Relaxed structures: P21/m TaSe3(001) on F-43m CdSe(110)

3 cells of TaSe3(001) on 4 of CdSe(110), with [110] along [1-1-1]; the film is strained by +1.0% and +0.4% in the plane and +0.6% along its normal. The learned potential PET-MAD placed the film on the substrate, for up to three pairs of terminations. DFT then relaxed up to 6 Å on each side of the interface, with the rest of the substrate held and the rest of the film rigid, and the same atoms of each slab alone.

The interface (44 Cd, 116 Se and 24 Ta atoms), relaxed in r2SCAN+rVV10:
184
Lattice="8.6421 6.1109 0 -8.6421 6.1109 0 0 0 57.6" pbc="T T F"
Se -2.155 1.693 7.17
Se 2.166 1.693 7.17
Se -2.155 7.804 7.17
Se 2.166 7.804 7.17
Cd 0.005 0.479 7.902
Cd -4.316 6.59 7.902
Cd 0.005 6.59 7.902
Cd 4.326 6.59 7.902
Cd -2.156 3.071 9.395
Cd 2.165 3.071 9.395
Cd -2.156 9.182 9.395
Cd 2.165 9.182 9.395
Se -4.318 4.598 9.564
Se 0.004 4.598 9.564
Se 4.325 4.598 9.564
Se 0.003 10.708 9.564
Se -2.156 1.574 11.632
Se 2.165 1.574 11.632
Se -2.156 7.685 11.632
Se 2.165 7.685 11.632
Cd 0.005 0.041 11.721
Cd -4.316 6.152 11.721
Cd 0.005 6.152 11.721
Cd 4.326 6.152 11.721
Cd -2.16 3.055 13.827
Cd 2.16 3.055 13.827
Se -4.321 4.583 13.827
Se 0 4.583 13.827
Se 4.321 4.583 13.827
Cd -2.16 9.166 13.827
Cd 2.16 9.166 13.827
Se 0 10.694 13.827
Cd 0 0 15.987
Se -2.161 1.528 15.987
Se 2.161 1.528 15.987
Cd -4.321 6.111 15.987
Cd 0 6.111 15.987
Cd 4.321 6.111 15.987
Se -2.16 7.639 15.987
Se 2.16 7.639 15.987
Cd -2.16 3.055 18.148
Cd 2.16 3.055 18.148
Se -4.321 4.583 18.148
Se 0 4.583 18.148
Se 4.321 4.583 18.148
Cd -2.16 9.166 18.148
Cd 2.16 9.166 18.148
Se 0 10.694 18.148
Cd 0 0 20.308
Se -2.16 1.528 20.308
Se 2.16 1.528 20.308
Cd -4.321 6.111 20.308
Cd 0 6.111 20.308
Cd 4.321 6.111 20.308
Se -2.16 7.639 20.308
Se 2.16 7.639 20.308
Cd -2.16 3.055 22.469
Cd 2.16 3.055 22.469
Se -4.321 4.583 22.469
Se 0 4.583 22.469
Se 4.321 4.583 22.469
Cd -2.16 9.166 22.469
Cd 2.16 9.166 22.469
Se 0 10.694 22.469
Cd -0.004 6.208 24.537
Se 6.456 7.559 24.527
Cd -8.623 6.104 24.633
Cd -4.342 6.149 24.59
Se 2.146 1.565 24.659
Cd 4.277 6.055 24.663
Se -2.188 7.692 24.677
Se 2.178 7.684 24.672
Cd -2.116 3.052 26.588
Se 0.046 4.578 26.625
Se -4.316 4.562 26.72
Cd 2.101 9.282 26.809
Se -0.09 10.699 26.798
Cd 2.159 2.981 26.932
Se 4.28 4.61 26.878
Cd -2.234 9.131 26.947
Cd -0.205 6.414 28.393
Cd -4.392 6.405 28.548
Cd 4.5 6.48 28.719
Cd -0.075 0.161 28.844
Se -2.053 1.857 28.848
Se 2.06 7.653 28.953
Se 2.113 1.589 29.122
Se -2.25 7.71 29.173
Se -0.861 10.51 30.925
Se 4.607 5.953 31.412
Se 1.641 7.913 31.588
Se -5.079 4.534 32.041
Se 0.738 0.645 32.148
Se -2.157 2.564 32.13
Se 0.875 3.84 32.346
Se -2.017 5.827 32.337
Se -4.88 7.884 32.339
Ta 6.879 6.153 32.714
Ta 1.019 10.334 32.664
Ta 4.056 8.092 32.756
Ta 1.828 2.126 34.099
Ta -1.06 4.126 34.096
Ta -3.953 6.148 34.058
Se 1.831 8.285 34.158
Se -0.962 10.388 34.288
Se 4.857 6.328 34.439
Se 1.465 4.67 34.744
Se -1.434 6.673 34.726
Se -4.281 8.705 34.711
Se -0.686 1.598 34.803
Se -3.594 3.614 34.796
Se -6.47 5.668 34.774
Se 1.732 1.976 36.837
Se -1.149 4.013 36.837
Se -4.03 6.05 36.837
Se 5.319 7.049 36.95
Se 2.439 9.086 36.95
Se -0.442 11.123 36.95
Se 1.954 5.329 37.247
Se -0.927 7.366 37.247
Se -3.808 9.403 37.247
Ta -0.774 1.48 37.541
Ta -3.655 3.517 37.541
Ta -6.536 5.554 37.541
Ta 2.845 3.535 38.949
Ta -0.036 5.572 38.949
Ta -2.917 7.609 38.949
Se 5.9 7.811 39.262
Se 3.02 9.848 39.262
Se 0.139 11.885 39.262
Se 0.301 3.002 39.543
Se -2.58 5.039 39.543
Se -5.461 7.076 39.543
Se 5.235 3.867 40.043
Se 2.355 5.904 40.043
Se -0.526 7.941 40.043
Se 2.659 3.266 41.744
Se -0.222 5.303 41.744
Se -3.103 7.34 41.744
Se 4.707 6.171 42.241
Se 1.826 8.208 42.241
Se -1.054 10.245 42.241
Se -0.884 1.363 42.522
Se -3.765 3.4 42.522
Se -6.646 5.437 42.522
Ta 5.049 3.595 42.84
Ta 2.168 5.632 42.84
Ta -0.713 7.669 42.84
Ta 5.778 7.683 44.239
Ta 2.898 9.72 44.239
Ta 0.017 11.757 44.239
Se 3.052 3.838 44.549
Se 0.172 5.875 44.549
Se -2.709 7.912 44.549
Se -0.317 2.11 44.821
Se -3.197 4.147 44.821
Se -6.078 6.184 44.821
Se 6.151 5.159 44.947
Se 3.271 7.196 44.947
Se 0.39 9.233 44.947
Se 5.738 7.625 46.982
Se 2.858 9.662 46.982
Se -0.023 11.699 46.982
Se 3.565 4.55 47.148
Se 0.684 6.587 47.148
Se -2.197 8.624 47.148
Se 0.229 2.88 47.342
Se -2.652 4.917 47.342
Se -5.533 6.954 47.342
Ta 6.111 5.094 47.686
Ta 3.23 7.131 47.686
Ta 0.35 9.168 47.686
Ta 1.099 1.052 49.01
Ta -1.782 3.089 49.01
Ta -4.662 5.126 49.01
Se 4.158 5.389 49.418
Se 1.277 7.426 49.418
Se -1.604 9.463 49.418
Se 7.204 6.638 49.673
Se 4.323 8.675 49.673
Se 1.442 10.712 49.673
Se 0.333 3.033 50.472
Se -2.548 5.07 50.472
Se -5.428 7.107 50.472

The strained slab of P21/m TaSe3(001) alone (72 Se and 24 Ta atoms), relaxed in r2SCAN+rVV10:
96
Lattice="8.6421 6.1109 0 -8.6421 6.1109 0 0 0 33.6" pbc="T T F"
Se 4.715 6.23 7.2
Se 1.834 8.267 7.2
Se -1.046 10.304 7.2
Se 0.713 0.571 8.003
Se -2.167 2.608 8.003
Se -5.048 4.645 8.003
Se 0.839 3.805 8.254
Se -2.042 5.842 8.254
Se -4.923 7.879 8.254
Ta 6.83 6.166 8.661
Ta 3.95 8.203 8.661
Ta 1.069 10.24 8.661
Ta 1.809 2.12 9.993
Ta -1.071 4.157 9.993
Ta -3.952 6.194 9.993
Se 4.816 6.377 10.335
Se 1.935 8.414 10.335
Se -0.946 10.452 10.335
Se 1.46 4.679 10.587
Se -1.421 6.716 10.587
Se -4.302 8.752 10.587
Se -0.707 1.619 10.712
Se -3.588 3.657 10.712
Se -6.468 5.693 10.712
Se 1.737 2.011 12.745
Se -1.144 4.048 12.745
Se -4.024 6.085 12.745
Se 5.325 7.085 12.858
Se 2.444 9.122 12.858
Se -0.437 11.159 12.858
Se 1.959 5.365 13.155
Se -0.922 7.402 13.155
Se -3.803 9.438 13.155
Ta -0.769 1.516 13.449
Ta -3.65 3.553 13.449
Ta -6.53 5.59 13.449
Ta 2.85 3.571 14.857
Ta -0.031 5.608 14.857
Ta -2.912 7.645 14.857
Se 5.906 7.847 15.17
Se 3.025 9.884 15.17
Se 0.144 11.921 15.17
Se 0.306 3.037 15.451
Se -2.574 5.074 15.451
Se -5.455 7.111 15.451
Se 5.241 3.903 15.952
Se 2.36 5.94 15.952
Se -0.521 7.977 15.952
Se 2.664 3.302 17.652
Se -0.217 5.339 17.652
Se -3.097 7.376 17.652
Se 4.712 6.207 18.149
Se 1.832 8.244 18.149
Se -1.049 10.281 18.149
Se -0.879 1.399 18.43
Se -3.76 3.436 18.43
Se -6.64 5.473 18.43
Ta 5.054 3.631 18.749
Ta 2.173 5.668 18.749
Ta -0.707 7.705 18.749
Ta 5.784 7.719 20.147
Ta 2.903 9.756 20.147
Ta 0.022 11.793 20.147
Se 3.058 3.874 20.457
Se 0.177 5.911 20.457
Se -2.704 7.948 20.457
Se -0.311 2.146 20.729
Se -3.192 4.183 20.729
Se -6.072 6.22 20.729
Se 6.157 5.195 20.855
Se 3.276 7.232 20.855
Se 0.395 9.269 20.855
Se 5.744 7.66 22.89
Se 2.863 9.697 22.89
Se -0.017 11.735 22.89
Se 3.57 4.586 23.056
Se 0.689 6.623 23.056
Se -2.191 8.659 23.056
Se 0.234 2.915 23.25
Se -2.647 4.952 23.25
Se -5.527 6.989 23.25
Ta 6.116 5.13 23.594
Ta 3.236 7.167 23.594
Ta 0.355 9.204 23.594
Ta 1.104 1.088 24.919
Ta -1.776 3.125 24.919
Ta -4.657 5.162 24.919
Se 4.163 5.425 25.326
Se 1.282 7.462 25.326
Se -1.598 9.499 25.326
Se 7.209 6.674 25.581
Se 4.329 8.711 25.581
Se 1.448 10.748 25.581
Se 0.338 3.069 26.381
Se -2.542 5.106 26.381
Se -5.423 7.143 26.381
